Relaxed structures from a DFT study of Zn on Ru's site at the prismatic ⟨a⟩ edge dislocation in Ru (P63/mmc)

They can include metastable forms and reference structures, such as a clean host or a free molecule. Learned potentials proposed many of the starting structures, and made any amorphous part.

The defect in the dipole's cell (Ru647Zn), relaxed in PBEsol with the first 420 atoms held:
648
Lattice="36.5623 0 0 1.2785 27.9945 0 0 0 8.4954" pbc="T T T"
Ru 16.396 1.511 0.001
Ru 13.59 1.647 0.001
Ru 35.95 1.571 0.001
Ru 2.203 1.706 0.001
Ru 5.069 1.844 0.001
Ru 10.767 1.772 0.001
Ru 7.897 1.909 0.001
Ru 20.654 3.629 0.001
Ru 17.89 3.741 0.001
Ru 31.65 3.666 0.001
Ru 34.426 3.784 0.001
Ru 0.657 3.914 0.001
Ru 15.121 3.865 0.001
Ru 12.313 3.998 0.001
Ru 3.474 4.056 0.001
Ru 9.509 4.143 0.001
Ru 6.395 4.243 0.001
Ru 22.066 5.915 0.001
Ru 24.777 5.869 0.001
Ru 27.488 5.876 0.001
Ru 30.207 5.932 0.001
Ru 19.352 6 0.001
Ru 32.933 6.026 0.001
Ru 16.627 6.112 0.001
Ru 35.669 6.143 0.001
Ru 13.882 6.231 0.001
Ru 1.887 6.271 0.001
Ru 4.671 6.44 0
Ru 8.126 6.424 0.002
Ru 11.076 6.373 0.001
Ru 23.445 8.224 0.001
Ru 26.122 8.202 0.002
Ru 28.802 8.229 0.001
Ru 20.774 8.295 0.001
Ru 31.477 8.304 0.001
Ru 18.115 8.397 0.001
Ru 34.137 8.417 0.001
Ru 15.479 8.521 0.001
Ru 36.764 8.554 0.001
Ru 2.775 8.739 0.001
Ru 12.884 8.674 0.001
Ru 5.314 8.927 0
Ru 10.343 8.872 0.001
Ru 7.816 8.973 0
Ru 24.787 10.545 0.002
Ru 27.44 10.544 0.001
Ru 22.142 10.601 0.001
Ru 30.089 10.6 0.002
Ru 19.509 10.702 0.001
Ru 32.725 10.705 0.001
Ru 16.89 10.828 0.001
Ru 35.343 10.842 0.001
Ru 1.378 11.002 0.001
Ru 14.286 10.968 0.001
Ru 11.699 11.111 0
Ru 3.963 11.15 0
Ru 9.12 11.232 0
Ru 6.54 11.268 0
Ru 20.863 13.015 0.002
Ru 18.256 13.143 0.001
Ru 33.964 13.14 0.001
Ru 15.657 13.281 0.001
Ru 36.562 13.297 0.001
Ru 2.6 13.446 0.001
Ru 13.059 13.422 0.001
Ru 10.453 13.534 0
Ru 5.211 13.555 0
Ru 7.834 13.588 0
Ru 17.01 15.596 0.001
Ru 1.245 15.732 0.001
Ru 14.404 15.726 0.001
Ru 3.868 15.844 0.001
Ru 11.784 15.834 0.001
Ru 6.508 15.903 0
Ru 9.151 15.898 0
Ru 15.769 18.034 0.001
Ru 2.503 18.141 0.001
Ru 13.133 18.141 0.001
Ru 5.159 18.216 0.001
Ru 7.822 18.243 0
Ru 10.483 18.217 0.001
Ru 14.523 20.439 0.001
Ru 3.776 20.514 0.001
Ru 11.845 20.524 0.001
Ru 6.469 20.566 0.001
Ru 9.158 20.57 0.001
Ru 15.982 22.708 0.001
Ru 2.343 22.786 0.001
Ru 13.249 22.813 0.001
Ru 5.077 22.868 0.001
Ru 7.804 22.904 0.001
Ru 10.526 22.884 0.001
Ru 3.651 25.136 0.001
Ru 14.694 25.067 0.001
Ru 6.417 25.216 0.001
Ru 9.171 25.229 0.001
Ru 11.925 25.176 0.001
Ru 16.175 27.292 0.001
Ru 2.173 27.36 0.001
Ru 13.38 27.418 0.001
Ru 4.981 27.483 0.001
Ru 10.567 27.534 0.001
Ru 7.786 27.562 0.001
Ru 14.957 0.839 2.125
Ru 0.827 0.902 2.125
Ru 3.659 1.037 2.125
Ru 12.157 0.965 2.125
Ru 6.496 1.134 2.125
Ru 9.307 1.102 2.125
Ru 19.245 2.928 2.125
Ru 16.472 3.05 2.125
Ru 33.07 2.978 2.125
Ru 35.86 3.106 2.125
Ru 2.108 3.243 2.125
Ru 13.678 3.187 2.125
Ru 10.872 3.315 2.124
Ru 4.968 3.399 2.125
Ru 7.934 3.515 2.124
Ru 23.413 5.112 2.125
Ru 26.134 5.093 2.125
Ru 28.861 5.13 2.125
Ru 20.689 5.183 2.125
Ru 31.595 5.213 2.125
Ru 17.957 5.288 2.125
Ru 34.339 5.323 2.125
Ru 0.541 5.446 2.125
Ru 15.217 5.404 2.125
Ru 12.43 5.527 2.125
Ru 3.346 5.568 2.125
Ru 6.318 5.638 2.125
Ru 9.603 5.611 2.124
Ru 24.779 7.427 2.125
Ru 27.469 7.432 2.125
Ru 22.092 7.472 2.125
Ru 30.161 7.484 2.125
Ru 19.414 7.556 2.125
Ru 32.845 7.577 2.125
Ru 16.748 7.666 2.125
Ru 35.508 7.695 2.125
Ru 1.57 7.84 2.125
Ru 14.112 7.795 2.125
Ru 4.108 8.04 2.125
Ru 6.596 8.019 2.122
Ru 11.534 7.96 2.124
Ru 9.025 8.075 2.125
Ru 23.453 9.779 2.125
Ru 26.115 9.755 2.125
Ru 28.778 9.782 2.125
Ru 20.803 9.855 2.125
Ru 31.433 9.858 2.125
Ru 18.169 9.961 2.125
Ru 34.069 9.974 2.125
Ru 15.552 10.085 2.125
Ru 36.681 10.11 2.125
Ru 12.957 10.219 2.124
Ru 2.706 10.267 2.124
Ru 5.28 10.43 2.124
Ru 10.38 10.374 2.124
Ru 7.823 10.495 2.124
Ru 24.786 12.099 2.125
Ru 22.152 12.162 2.125
Ru 19.533 12.269 2.125
Ru 32.691 12.267 2.125
Ru 16.926 12.399 2.125
Ru 35.298 12.409 2.125
Ru 14.328 12.541 2.125
Ru 1.331 12.571 2.125
Ru 3.927 12.704 2.124
Ru 11.735 12.678 2.124
Ru 6.529 12.803 2.124
Ru 9.135 12.777 2.124
Ru 18.28 14.714 2.125
Ru 15.679 14.852 2.125
Ru 36.534 14.86 2.125
Ru 2.579 14.997 2.124
Ru 13.073 14.981 2.124
Ru 5.198 15.096 2.124
Ru 7.83 15.126 2.124
Ru 10.457 15.081 2.124
Ru 17.046 17.167 2.125
Ru 1.212 17.295 2.125
Ru 14.427 17.294 2.125
Ru 3.847 17.399 2.124
Ru 11.796 17.395 2.124
Ru 6.497 17.454 2.124
Ru 9.149 17.451 2.124
Ru 15.822 19.598 2.125
Ru 2.46 19.695 2.125
Ru 13.163 19.7 2.124
Ru 5.136 19.769 2.124
Ru 7.815 19.795 2.124
Ru 10.493 19.772 2.124
Ru 14.585 21.995 2.125
Ru 3.73 22.066 2.125
Ru 6.45 22.121 2.124
Ru 9.16 22.127 2.124
Ru 11.872 22.081 2.124
Ru 2.289 24.333 2.125
Ru 16.049 24.255 2.125
Ru 5.052 24.422 2.124
Ru 10.537 24.442 2.125
Ru 13.284 24.367 2.125
Ru 7.796 24.463 2.124
Ru 17.544 26.485 2.125
Ru 14.748 26.611 2.125
Ru 37.363 26.559 2.125
Ru 3.606 26.682 2.125
Ru 11.949 26.733 2.125
Ru 6.4 26.777 2.125
Ru 9.174 26.795 2.124
Ru 16.396 1.511 4.249
Ru 13.59 1.647 4.249
Ru 35.95 1.571 4.249
Ru 2.203 1.706 4.249
Ru 5.069 1.844 4.248
Ru 10.767 1.772 4.249
Ru 7.897 1.909 4.248
Ru 20.654 3.629 4.249
Ru 17.89 3.741 4.249
Ru 31.65 3.666 4.249
Ru 34.426 3.784 4.249
Ru 0.657 3.914 4.249
Ru 15.121 3.864 4.249
Ru 12.313 3.998 4.249
Ru 3.474 4.056 4.248
Ru 9.509 4.143 4.249
Ru 6.395 4.243 4.249
Ru 22.066 5.915 4.249
Ru 24.777 5.869 4.249
Ru 27.488 5.876 4.249
Ru 30.207 5.932 4.249
Ru 19.352 6 4.249
Ru 32.933 6.026 4.249
Ru 16.627 6.112 4.249
Ru 35.669 6.143 4.249
Ru 13.882 6.231 4.248
Ru 1.887 6.271 4.248
Ru 4.671 6.439 4.248
Ru 8.126 6.424 4.25
Ru 11.076 6.373 4.249
Ru 23.445 8.224 4.249
Ru 26.122 8.202 4.249
Ru 28.802 8.229 4.249
Ru 20.774 8.295 4.249
Ru 31.477 8.304 4.249
Ru 18.115 8.397 4.249
Ru 34.137 8.417 4.249
Ru 15.479 8.521 4.249
Ru 36.764 8.554 4.249
Ru 2.775 8.739 4.248
Ru 12.884 8.674 4.248
Ru 5.314 8.927 4.248
Ru 10.343 8.872 4.249
Ru 7.816 8.973 4.247
Ru 24.787 10.545 4.249
Ru 27.44 10.544 4.249
Ru 22.142 10.601 4.249
Ru 30.089 10.6 4.249
Ru 19.509 10.702 4.249
Ru 32.725 10.705 4.249
Ru 16.89 10.828 4.249
Ru 35.343 10.842 4.249
Ru 1.378 11.002 4.248
Ru 14.286 10.968 4.249
Ru 11.699 11.111 4.248
Ru 3.963 11.15 4.248
Ru 9.12 11.232 4.248
Ru 6.54 11.268 4.248
Ru 20.863 13.015 4.249
Ru 18.256 13.143 4.249
Ru 33.964 13.14 4.249
Ru 15.657 13.281 4.249
Ru 36.562 13.297 4.249
Ru 2.6 13.446 4.248
Ru 13.059 13.422 4.248
Ru 10.453 13.534 4.248
Ru 5.211 13.555 4.248
Ru 7.834 13.588 4.248
Ru 17.01 15.596 4.249
Ru 1.245 15.732 4.248
Ru 14.404 15.726 4.248
Ru 3.868 15.844 4.248
Ru 11.784 15.834 4.248
Ru 6.508 15.903 4.248
Ru 9.151 15.898 4.248
Ru 15.769 18.034 4.249
Ru 2.503 18.141 4.248
Ru 13.133 18.141 4.248
Ru 5.159 18.216 4.248
Ru 7.822 18.243 4.248
Ru 10.483 18.217 4.248
Ru 14.523 20.439 4.248
Ru 3.776 20.514 4.248
Ru 11.845 20.524 4.248
Ru 6.469 20.566 4.248
Ru 9.158 20.57 4.248
Ru 15.982 22.708 4.249
Ru 2.343 22.786 4.249
Ru 13.249 22.813 4.248
Ru 5.077 22.868 4.248
Ru 7.804 22.904 4.248
Ru 10.526 22.884 4.248
Ru 3.651 25.136 4.249
Ru 14.694 25.067 4.249
Ru 6.417 25.216 4.248
Ru 9.171 25.229 4.248
Ru 11.925 25.176 4.248
Ru 16.175 27.292 4.249
Ru 2.173 27.36 4.249
Ru 13.38 27.418 4.249
Ru 4.981 27.483 4.249
Ru 10.567 27.534 4.248
Ru 7.786 27.562 4.248
Ru 14.957 0.839 6.372
Ru 0.827 0.902 6.372
Ru 3.659 1.037 6.372
Ru 12.157 0.965 6.373
Ru 6.496 1.134 6.372
Ru 9.307 1.102 6.372
Ru 19.245 2.928 6.373
Ru 16.472 3.05 6.373
Ru 33.07 2.978 6.373
Ru 35.86 3.106 6.372
Ru 2.108 3.243 6.372
Ru 13.678 3.187 6.373
Ru 10.872 3.315 6.372
Ru 4.968 3.399 6.372
Ru 7.934 3.515 6.372
Ru 23.413 5.112 6.373
Ru 26.134 5.093 6.373
Ru 28.861 5.13 6.373
Ru 20.689 5.183 6.373
Ru 31.595 5.213 6.373
Ru 17.957 5.288 6.373
Ru 34.339 5.323 6.372
Ru 0.541 5.446 6.372
Ru 15.217 5.404 6.373
Ru 12.43 5.527 6.373
Ru 3.346 5.568 6.373
Ru 6.318 5.638 6.373
Ru 9.602 5.611 6.372
Ru 24.779 7.427 6.373
Ru 27.469 7.432 6.373
Ru 22.092 7.472 6.373
Ru 30.161 7.484 6.373
Ru 19.414 7.556 6.373
Ru 32.845 7.577 6.372
Ru 16.748 7.666 6.373
Ru 35.508 7.695 6.373
Ru 1.57 7.84 6.373
Ru 14.112 7.795 6.372
Ru 4.108 8.04 6.372
Ru 6.596 8.019 6.37
Ru 11.534 7.96 6.372
Ru 9.025 8.075 6.372
Ru 23.453 9.779 6.373
Ru 26.115 9.755 6.373
Ru 28.778 9.782 6.373
Ru 20.803 9.855 6.373
Ru 31.433 9.858 6.373
Ru 18.169 9.961 6.373
Ru 34.069 9.974 6.373
Ru 15.552 10.085 6.372
Ru 36.681 10.11 6.372
Ru 12.957 10.219 6.372
Ru 2.706 10.267 6.372
Ru 5.28 10.43 6.371
Ru 10.38 10.374 6.372
Ru 7.823 10.495 6.371
Ru 24.786 12.099 6.373
Ru 22.152 12.162 6.373
Ru 19.533 12.269 6.373
Ru 32.691 12.267 6.373
Ru 16.926 12.399 6.372
Ru 35.298 12.409 6.372
Ru 14.328 12.541 6.372
Ru 1.331 12.571 6.372
Ru 3.927 12.704 6.372
Ru 11.735 12.678 6.372
Ru 6.529 12.803 6.371
Ru 9.135 12.777 6.371
Ru 18.28 14.714 6.372
Ru 15.679 14.852 6.372
Ru 36.534 14.86 6.372
Ru 2.579 14.997 6.372
Ru 13.073 14.981 6.372
Ru 5.198 15.096 6.371
Ru 7.83 15.126 6.372
Ru 10.457 15.081 6.371
Ru 17.046 17.167 6.372
Ru 1.212 17.295 6.372
Ru 14.427 17.294 6.372
Ru 3.847 17.399 6.372
Ru 11.796 17.395 6.372
Ru 6.497 17.454 6.372
Ru 9.149 17.451 6.372
Ru 15.822 19.598 6.372
Ru 2.46 19.695 6.372
Ru 13.163 19.7 6.372
Ru 5.136 19.769 6.372
Ru 7.815 19.795 6.372
Ru 10.493 19.772 6.372
Ru 14.585 21.995 6.372
Ru 3.73 22.066 6.372
Ru 6.45 22.121 6.372
Ru 9.16 22.127 6.372
Ru 11.872 22.081 6.372
Ru 2.289 24.333 6.372
Ru 16.049 24.255 6.372
Ru 5.052 24.422 6.372
Ru 10.537 24.442 6.372
Ru 13.284 24.367 6.372
Ru 7.796 24.463 6.372
Ru 17.544 26.485 6.372
Ru 14.748 26.611 6.372
Ru 37.363 26.559 6.372
Ru 3.606 26.682 6.372
Ru 11.949 26.733 6.372
Ru 6.4 26.777 6.372
Ru 9.174 26.795 6.372
Ru 24.763 1.209 0.001
Ru 27.538 1.225 0.001
Ru 21.979 1.27 0.001
Ru 30.334 1.313 0.001
Ru 19.19 1.384 0.001
Ru 33.134 1.436 0.001
Ru 26.142 3.536 0.001
Ru 23.401 3.554 0.001
Ru 28.887 3.574 0.001
Ru 23.48 12.918 0.002
Ru 26.107 12.872 0.001
Ru 28.738 12.902 0.002
Ru 31.357 12.999 0.001
Ru 24.804 15.221 0.002
Ru 27.409 15.198 0.002
Ru 22.205 15.321 0.001
Ru 30.012 15.285 0.002
Ru 32.607 15.426 0.001
Ru 19.61 15.455 0.001
Ru 35.201 15.588 0.001
Ru 26.124 17.532 0.002
Ru 23.564 17.63 0.002
Ru 28.668 17.564 0.002
Ru 31.234 17.727 0.002
Ru 20.984 17.776 0.001
Ru 18.387 17.91 0.001
Ru 33.821 17.885 0.001
Ru 36.431 18.025 0.001
Ru 24.928 19.943 0.001
Ru 27.378 19.942 0.003
Ru 22.41 20.04 0.001
Ru 29.837 19.973 0.001
Ru 19.829 20.2 0.001
Ru 32.376 20.151 0.001
Ru 17.19 20.328 0.001
Ru 34.992 20.303 0.001
Ru 1.092 20.423 0.001
Ru 24.316 22.377 0.001
Zn 27.5 22.418 0.001
Ru 30.617 22.409 0.002
Ru 21.514 22.474 0.001
Ru 18.721 22.59 0.001
Ru 33.374 22.552 0.001
Ru 36.159 22.675 0.001
Ru 25.9 24.555 0.002
Ru 29.001 24.602 0.001
Ru 23.074 24.684 0.001
Ru 20.25 24.809 0.001
Ru 31.81 24.751 0.001
Ru 17.468 24.945 0.001
Ru 34.642 24.888 0.001
Ru 37.427 25.02 0.001
Ru 27.436 26.847 0.001
Ru 24.633 26.904 0.001
Ru 30.256 26.949 0.001
Ru 21.779 27.03 0.001
Ru 33.107 27.088 0.001
Ru 18.98 27.158 0.001
Ru 35.919 27.227 0.001
Ru 26.151 0.438 2.122
Ru 23.362 0.476 2.124
Ru 28.956 0.516 2.123
Ru 20.557 0.579 2.124
Ru 31.762 0.633 2.124
Ru 17.762 0.704 2.125
Ru 34.576 0.769 2.125
Ru 22.012 2.823 2.125
Ru 24.769 2.771 2.125
Ru 27.521 2.784 2.126
Ru 30.288 2.86 2.125
Ru 27.429 12.095 2.126
Ru 30.068 12.154 2.125
Ru 26.103 14.41 2.124
Ru 28.727 14.441 2.125
Ru 23.485 14.465 2.125
Ru 31.338 14.548 2.125
Ru 20.879 14.575 2.125
Ru 33.938 14.699 2.125
Ru 27.402 16.731 2.125
Ru 24.823 16.768 2.124
Ru 29.98 16.837 2.126
Ru 22.243 16.889 2.125
Ru 19.653 17.027 2.125
Ru 32.562 16.995 2.125
Ru 35.159 17.153 2.125
Ru 26.128 19.028 2.13
Ru 23.601 19.128 2.122
Ru 28.64 19.057 2.132
Ru 31.175 19.242 2.125
Ru 21.057 19.322 2.125
Ru 33.741 19.44 2.125
Ru 18.46 19.474 2.125
Ru 36.364 19.582 2.125
Ru 22.849 21.621 2.131
Ru 29.143 21.564 2.128
Ru 32.048 21.712 2.134
Ru 20.059 21.766 2.124
Ru 17.31 21.882 2.125
Ru 34.819 21.857 2.124
Ru 1.003 21.972 2.125
Ru 24.429 23.848 2.125
Ru 30.442 23.916 2.125
Ru 21.623 24.002 2.126
Ru 18.816 24.129 2.124
Ru 33.272 24.084 2.128
Ru 36.071 24.212 2.124
Ru 26.013 26.111 2.129
Ru 23.175 26.226 2.127
Ru 28.876 26.152 2.126
Ru 20.343 26.348 2.125
Ru 31.716 26.284 2.127
Ru 34.549 26.423 2.125
Ru 25.845 21.569 2.159
Ru 27.507 23.818 2.168
Ru 24.765 1.208 4.249
Ru 27.536 1.223 4.249
Ru 21.981 1.271 4.249
Ru 30.334 1.315 4.249
Ru 19.19 1.385 4.249
Ru 33.133 1.436 4.249
Ru 26.142 3.537 4.249
Ru 23.4 3.556 4.249
Ru 28.888 3.576 4.249
Ru 23.479 12.918 4.249
Ru 26.106 12.871 4.249
Ru 28.738 12.9 4.249
Ru 31.357 12.999 4.249
Ru 24.804 15.222 4.249
Ru 27.408 15.196 4.249
Ru 22.204 15.32 4.249
Ru 30.012 15.287 4.249
Ru 32.608 15.426 4.249
Ru 19.61 15.454 4.249
Ru 35.201 15.587 4.249
Ru 26.121 17.507 4.249
Ru 23.563 17.627 4.249
Ru 28.663 17.551 4.25
Ru 31.234 17.723 4.249
Ru 20.983 17.777 4.249
Ru 18.387 17.91 4.249
Ru 33.821 17.887 4.249
Ru 36.431 18.025 4.249
Ru 24.922 19.927 4.247
Ru 22.408 20.035 4.249
Ru 29.836 19.961 4.249
Ru 32.374 20.147 4.249
Ru 19.828 20.201 4.249
Ru 17.191 20.328 4.249
Ru 34.993 20.303 4.249
Ru 1.092 20.423 4.249
Ru 24.356 22.389 4.249
Ru 27.528 22.401 4.248
Ru 30.547 22.418 4.249
Ru 21.504 22.472 4.248
Ru 18.722 22.59 4.249
Ru 33.386 22.551 4.249
Ru 36.156 22.675 4.249
Ru 25.95 24.534 4.249
Ru 28.974 24.603 4.249
Ru 23.081 24.68 4.249
Ru 31.801 24.742 4.249
Ru 20.252 24.811 4.249
Ru 17.467 24.944 4.248
Ru 34.641 24.89 4.249
Ru 37.427 25.02 4.249
Ru 24.616 26.916 4.249
Ru 27.438 26.87 4.249
Ru 21.78 27.03 4.249
Ru 30.272 26.964 4.249
Ru 33.104 27.088 4.249
Ru 18.979 27.158 4.249
Ru 35.92 27.227 4.249
Ru 27.365 19.988 4.253
Ru 25.844 21.568 6.335
Ru 27.503 23.817 6.329
Ru 26.151 0.438 6.376
Ru 23.362 0.476 6.374
Ru 28.955 0.516 6.375
Ru 20.557 0.579 6.373
Ru 31.762 0.633 6.373
Ru 17.762 0.704 6.372
Ru 34.576 0.769 6.372
Ru 22.012 2.823 6.373
Ru 24.769 2.771 6.372
Ru 27.522 2.784 6.372
Ru 30.288 2.86 6.373
Ru 27.429 12.095 6.373
Ru 30.068 12.153 6.373
Ru 26.103 14.41 6.374
Ru 28.727 14.441 6.374
Ru 23.485 14.465 6.373
Ru 31.338 14.548 6.373
Ru 20.879 14.574 6.373
Ru 33.938 14.699 6.373
Ru 27.401 16.731 6.374
Ru 24.823 16.768 6.374
Ru 29.98 16.837 6.373
Ru 22.243 16.889 6.373
Ru 19.653 17.027 6.373
Ru 32.562 16.995 6.373
Ru 35.159 17.153 6.373
Ru 26.127 19.028 6.369
Ru 23.602 19.129 6.375
Ru 28.64 19.057 6.368
Ru 31.175 19.242 6.374
Ru 21.057 19.322 6.373
Ru 33.741 19.44 6.372
Ru 18.46 19.474 6.373
Ru 36.365 19.582 6.373
Ru 22.848 21.622 6.366
Ru 29.143 21.565 6.37
Ru 32.048 21.712 6.365
Ru 20.059 21.766 6.374
Ru 17.31 21.882 6.372
Ru 34.819 21.857 6.374
Ru 1.003 21.972 6.372
Ru 24.43 23.848 6.372
Ru 30.443 23.915 6.373
Ru 21.622 24.002 6.37
Ru 18.817 24.129 6.372
Ru 33.272 24.084 6.37
Ru 36.071 24.212 6.373
Ru 26.013 26.111 6.369
Ru 23.175 26.226 6.37
Ru 28.875 26.151 6.372
Ru 20.343 26.349 6.372
Ru 31.716 26.284 6.37
Ru 34.549 26.423 6.372
